Relaxed crystal structures

SrMgF4 (Cmcm), relaxed in PBE0:
{"group": "Cmcm", "cell": {"a": 4.035, "b": 14.857, "c": 5.536}, "sites": [["Sr", "4c", 0, 0.3313, 0.25], ["Mg", "4c", 0, 0.0886, 0.25], ["F", "4a", 0, 0, 0], ["F", "4c", 0, 0.6012, 0.25], ["F", "8f", 0, 0.186, 0.0022]]}

MgZrF6 (Fm-3m), relaxed in PBE0:
{"group": "Fm-3m", "cell": {"a": 7.987}, "sites": [["Mg", "4a", 0, 0, 0], ["Zr", "4b", 0.5, 0.5, 0.5], ["F", "24e", 0.2487, 0, 0]]}

SrZrF6 (Fm-3m), relaxed in PBE0:
{"group": "Fm-3m", "cell": {"a": 8.867}, "sites": [["Sr", "4a", 0, 0, 0], ["Zr", "4b", 0.5, 0.5, 0.5], ["F", "24e", 0.2732, 0, 0]]}

SrTiF6 (Fm-3m), relaxed in PBE0:
{"group": "Fm-3m", "cell": {"a": 8.574}, "sites": [["Sr", "4a", 0, 0, 0], ["Ti", "4b", 0.5, 0.5, 0.5], ["F", "24e", 0.2825, 0, 0]]}

SrTiF6 (R-3m), relaxed in PBE0:
{"group": "R-3m", "cell": {"a": 7.204, "c": 7.043}, "sites": [["Ti", "3a", 0, 0, 0], ["Sr", "3b", 0, 0, 0.5], ["F", "18h", 0.1185, 0.8815, 0.1603]]}

SrTaF7 (R3m), relaxed in PBE0:
{"group": "R3m", "cell": {"a": 6.305, "c": 13.857}, "sites": [["Ta", "3a", 0, 0, 0], ["Sr", "3a", 0, 0, 0.4909], ["F", "3a", 0, 0, 0.1375], ["F", "9b", 0.1733, 0.8267, 0.0339], ["F", "9b", 0.8623, 0.1377, 0.9071]]}

SrSnF6 (Fm-3m), relaxed in PBE0:
{"group": "Fm-3m", "cell": {"a": 8.766}, "sites": [["Sr", "4a", 0, 0, 0], ["Sn", "4b", 0.5, 0.5, 0.5], ["F", "24e", 0.2754, 0, 0]]}

SrTiF6 (R-3), relaxed in PBE0:
{"group": "R-3", "cell": {"a": 7.203, "c": 7.042}, "sites": [["Sr", "3a", 0, 0, 0], ["Ti", "3b", 0, 0, 0.5], ["F", "18f", 0.1109, 0.237, 0.6603]]}

SrTiF6 (R3), relaxed in PBE0:
{"group": "R3", "cell": {"a": 6.094, "c": 12.39}, "sites": [["Ti", "3a", 0, 0, 0], ["Sr", "3a", 0, 0, 0.3042], ["F", "9b", 0.2164, 0.2756, 0.0877], ["F", "9b", 0.9827, 0.2458, 0.9188]]}

MgThF6 (Fm-3m), relaxed in PBE0:
{"group": "Fm-3m", "cell": {"a": 8.446}, "sites": [["Mg", "4a", 0, 0, 0], ["Th", "4b", 0.5, 0.5, 0.5], ["F", "24e", 0.2359, 0, 0]]}

BaSr2F6 (P-3m1), relaxed in PBE0:
{"group": "P-3m1", "cell": {"a": 4.207, "c": 10.29}, "sites": [["Ba", "1a", 0, 0, 0], ["Sr", "2d", "1/3", "2/3", 0.3407], ["F", "2c", 0, 0, 0.2632], ["F", "2d", "1/3", "2/3", 0.0964], ["F", "2d", "1/3", "2/3", 0.5819]]}

BaSr2F6 (Immm), relaxed in PBE0:
{"group": "Immm", "cell": {"a": 4.203, "b": 12.57, "c": 5.958}, "sites": [["Ba", "2a", 0, 0, 0], ["Sr", "4g", 0, 0.3315, 0], ["F", "4j", 0.5, 0, 0.2659], ["F", "8l", 0, 0.1725, 0.258]]}

BaSr2F6 (I4/mmm), relaxed in PBE0:
{"group": "I4/mmm", "cell": {"a": 4.19, "c": 17.921}, "sites": [["Ba", "2a", 0, 0, 0], ["Sr", "4e", 0, 0, 0.3298], ["F", "8g", 0, 0.5, 0.0899], ["F", "4d", 0, 0.5, 0.25]]}
